Relaxed surfaces of Ca4InN (Cmcm)

Miller indices refer to the conventional cell with roughly a = 5.1 Å, b = 18.0 Å, c = 7.1 Å. A slab's termination, or an adsorbate's site, needn't be the most stable one. Unless it was free, the lattice is the bulk crystal's, which may come from another functional.

A (010) slab (8 Ca, 2 In and 2 N atoms, net moment 0.3 μB), relaxed in RPBE:
12
Lattice="5.0563 0 0 0 7.0122 0 0 0 21.5705" pbc="T T F"
Ca 0 0.018 7.444
Ca 0 3.488 7.444
In 2.528 5.259 8.808
N 0 1.753 8.941
Ca 2.528 1.753 9.193
Ca 0 0 10.785
Ca 0 3.506 10.785
Ca 2.528 5.259 12.378
N 0 5.259 12.63
In 2.528 1.753 12.762
Ca 0 3.524 14.127
Ca 0 6.994 14.127

A (010) slab with N added as an adsorbate (8 Ca, 2 In and 3 N atoms, net moment 0.4 μB), relaxed in RPBE with the first 7 atoms held:
13
Lattice="5.0563 0 0 0 7.0122 0 0 0 21.5705" pbc="T T F"
Ca 0 0.018 6.194
Ca 0 3.488 6.194
In 2.528 5.259 7.558
N 0 1.753 7.691
Ca 2.528 1.753 7.943
Ca 0 0 9.535
Ca 0 3.506 9.535
N 0 5.2 11.304
Ca 2.528 5.346 11.299
In 2.528 1.789 11.532
N 2.528 0.028 12.817
Ca 0 3.587 12.856
Ca 0 6.966 12.934

A (010) slab with N added as an adsorbate (8 Ca, 2 In and 3 N atoms), relaxed in RPBE with the first 7 atoms held:
13
Lattice="5.0563 0 0 0 7.0122 0 0 0 21.5705" pbc="T T F"
Ca 0 0.018 6.194
Ca 0 3.488 6.194
In 2.528 5.259 7.558
N 0 1.753 7.691
Ca 2.528 1.753 7.943
Ca 0 0 9.535
Ca 0 3.506 9.535
Ca 2.533 5.26 11.144
N 0.01 1.756 11.18
N 0 5.261 11.339
In 2.536 1.753 11.557
Ca 0.004 0.058 12.768
Ca 0.006 3.455 12.769

A (010) slab (16 Ca, 4 In and 4 N atoms, net moment 0.7 μB), relaxed in r2SCAN+rVV10:
24
Lattice="5.0563 0 0 0 7.0122 0 0 0 30.4217" pbc="T T F"
Ca 0 0.01 7.513
Ca 0 3.496 7.513
In 2.528 5.259 8.817
N 0 1.753 8.964
Ca 2.528 1.753 9.256
Ca 0 3.521 10.757
Ca 0 6.997 10.757
Ca 2.528 5.259 12.297
N 0 5.259 12.428
In 2.528 1.753 12.835
Ca 0 3.576 14.005
Ca 0 6.942 14.005
Ca 2.528 0.07 16.416
Ca 2.528 3.436 16.416
In 0 5.259 17.587
N 2.528 1.753 17.994
Ca 0 1.753 18.125
Ca 2.528 0.015 19.665
Ca 2.528 3.491 19.665
Ca 0 5.259 21.165
N 2.528 5.259 21.458
In 0 1.753 21.604
Ca 2.528 3.516 22.909
Ca 2.528 7.002 22.909

A (010) slab with Ca8N2 beyond the crystal's formula (32 Ca, 6 In and 8 N atoms, net moment 2.5 μB), relaxed in r2SCAN+rVV10:
46
Lattice="7.0122 0 0 0 10.1126 0 0 0 30.4217" pbc="T T F"
Ca 0.094 0.296 7.419
Ca 3.412 0.296 7.419
Ca 0.096 4.759 7.407
Ca 3.41 4.759 7.407
N 1.753 5.075 8.94
In 5.259 2.53 8.952
N 1.753 10.099 8.951
Ca 1.753 7.588 9.088
Ca 1.753 2.528 9.404
Ca 0.019 0.018 10.804
Ca 3.487 0.018 10.804
Ca 0.014 5.042 10.781
Ca 3.492 5.042 10.781
Ca 5.259 2.528 12.346
N 5.259 5.092 12.401
Ca 5.259 7.588 12.376
N 5.259 10.08 12.418
In 1.753 7.589 12.597
In 1.753 2.526 12.844
Ca 3.553 5.083 13.981
Ca 6.966 5.083 13.981
Ca 3.566 10.09 14.022
Ca 6.952 10.09 14.022
Ca 0.06 2.551 16.399
Ca 3.446 2.551 16.399
Ca 0.046 7.558 16.44
Ca 3.46 7.558 16.44
In 5.259 0.003 17.577
In 5.259 5.052 17.824
N 1.753 2.561 18.003
Ca 1.753 5.053 18.046
N 1.753 7.548 18.021
Ca 1.753 0 18.076
Ca 3.525 2.51 19.617
Ca 6.994 2.51 19.617
Ca 3.521 7.599 19.641
Ca 6.998 7.599 19.641
Ca 5.259 0.001 21.018
Ca 5.259 5.053 21.333
N 5.259 2.542 21.471
N 5.259 7.566 21.482
In 1.753 10.111 21.469
Ca 3.6 2.232 23.002
Ca 6.918 2.232 23.002
Ca 3.602 7.882 23.015
Ca 6.916 7.882 23.015

A (010) slab with Ca2 beyond the crystal's formula (34 Ca, 8 In and 8 N atoms, net moment 1.3 μB), relaxed in r2SCAN+rVV10:
50
Lattice="5.0563 0 0 0 14.0244 0 0 0 32.8198" pbc="T T F"
Ca 0 1.253 7.312
Ca 0 5.018 7.578
Ca 0 11.667 7.863
In 2.528 3.23 8.887
Ca 2.528 6.873 8.946
N 0 13.738 9.02
N 0 6.634 9.132
Ca 2.528 13.74 9.106
In 2.528 10.496 9.715
Ca 0 8.638 10.25
Ca 0 1.614 10.466
Ca 0 5.157 10.838
Ca 0 12.252 11.035
Ca 2.528 3.368 13.052
Ca 2.528 10.424 13.099
Ca 2.528 7.043 13.158
Ca 2.528 13.991 13.218
In 0 5.233 14.375
In 0 12.225 14.515
N 2.528 1.736 14.675
N 2.528 8.745 14.7
Ca 0 1.727 14.835
Ca 0 8.766 14.876
Ca 2.528 0 16.41
Ca 2.528 3.492 16.39
Ca 2.528 7.012 16.41
Ca 2.528 10.532 16.43
Ca 0 5.258 17.944
Ca 0 12.297 17.985
N 2.528 5.28 18.12
N 2.528 12.289 18.145
In 0 1.8 18.305
In 0 8.791 18.445
Ca 2.528 0.033 19.602
Ca 2.528 3.601 19.721
Ca 2.528 6.981 19.662
Ca 2.528 10.656 19.767
Ca 0 1.773 21.785
Ca 0 8.867 21.981
Ca 0 12.411 22.353
Ca 0 5.386 22.57
In 2.528 3.529 23.105
Ca 2.528 0.285 23.713
N 0 7.39 23.688
N 0 0.286 23.8
Ca 2.528 7.152 23.874
In 2.528 10.795 23.933
Ca 0 2.357 24.957
Ca 0 9.006 25.242
Ca 0 12.772 25.508
